Relaxed surfaces of ZrCd (P4/nmm)

Miller indices refer to the conventional cell with roughly a = 3.1 Å, c = 9.1 Å. A slab's termination, or an adsorbate's site, needn't be the most stable one. Unless it was free, the lattice is the bulk crystal's, which may come from another functional.

A (001) slab (2 Cd and 2 Zr atoms), relaxed in RPBE:
4
Lattice="3.147 0 0 0 3.147 0 0 0 21.9946" pbc="T T F"
Cd 2.36 2.36 7.599
Zr 0.787 0.787 9.847
Zr 2.36 2.36 12.147
Cd 0.787 0.787 14.396

A (001) slab with O added as an adsorbate (8 Cd, 1 O and 8 Zr atoms), relaxed in RPBE with the first 8 atoms held:
17
Lattice="6.294 0 0 0 6.294 0 0 0 21.9946" pbc="T T F"
Cd 2.36 2.36 6.349
Cd 5.507 2.36 6.349
Cd 2.36 5.507 6.349
Cd 5.507 5.507 6.349
Zr 0.787 0.787 8.597
Zr 3.934 0.787 8.597
Zr 0.787 3.934 8.597
Zr 3.934 3.934 8.597
Zr 2.36 2.36 10.813
Zr 5.507 5.507 10.813
Zr 2.36 5.507 10.918
Zr 5.507 2.36 11.031
O 5.507 2.36 13.147
Cd 0.889 0.684 13.223
Cd 3.831 0.684 13.223
Cd 0.889 4.036 13.223
Cd 3.831 4.036 13.223
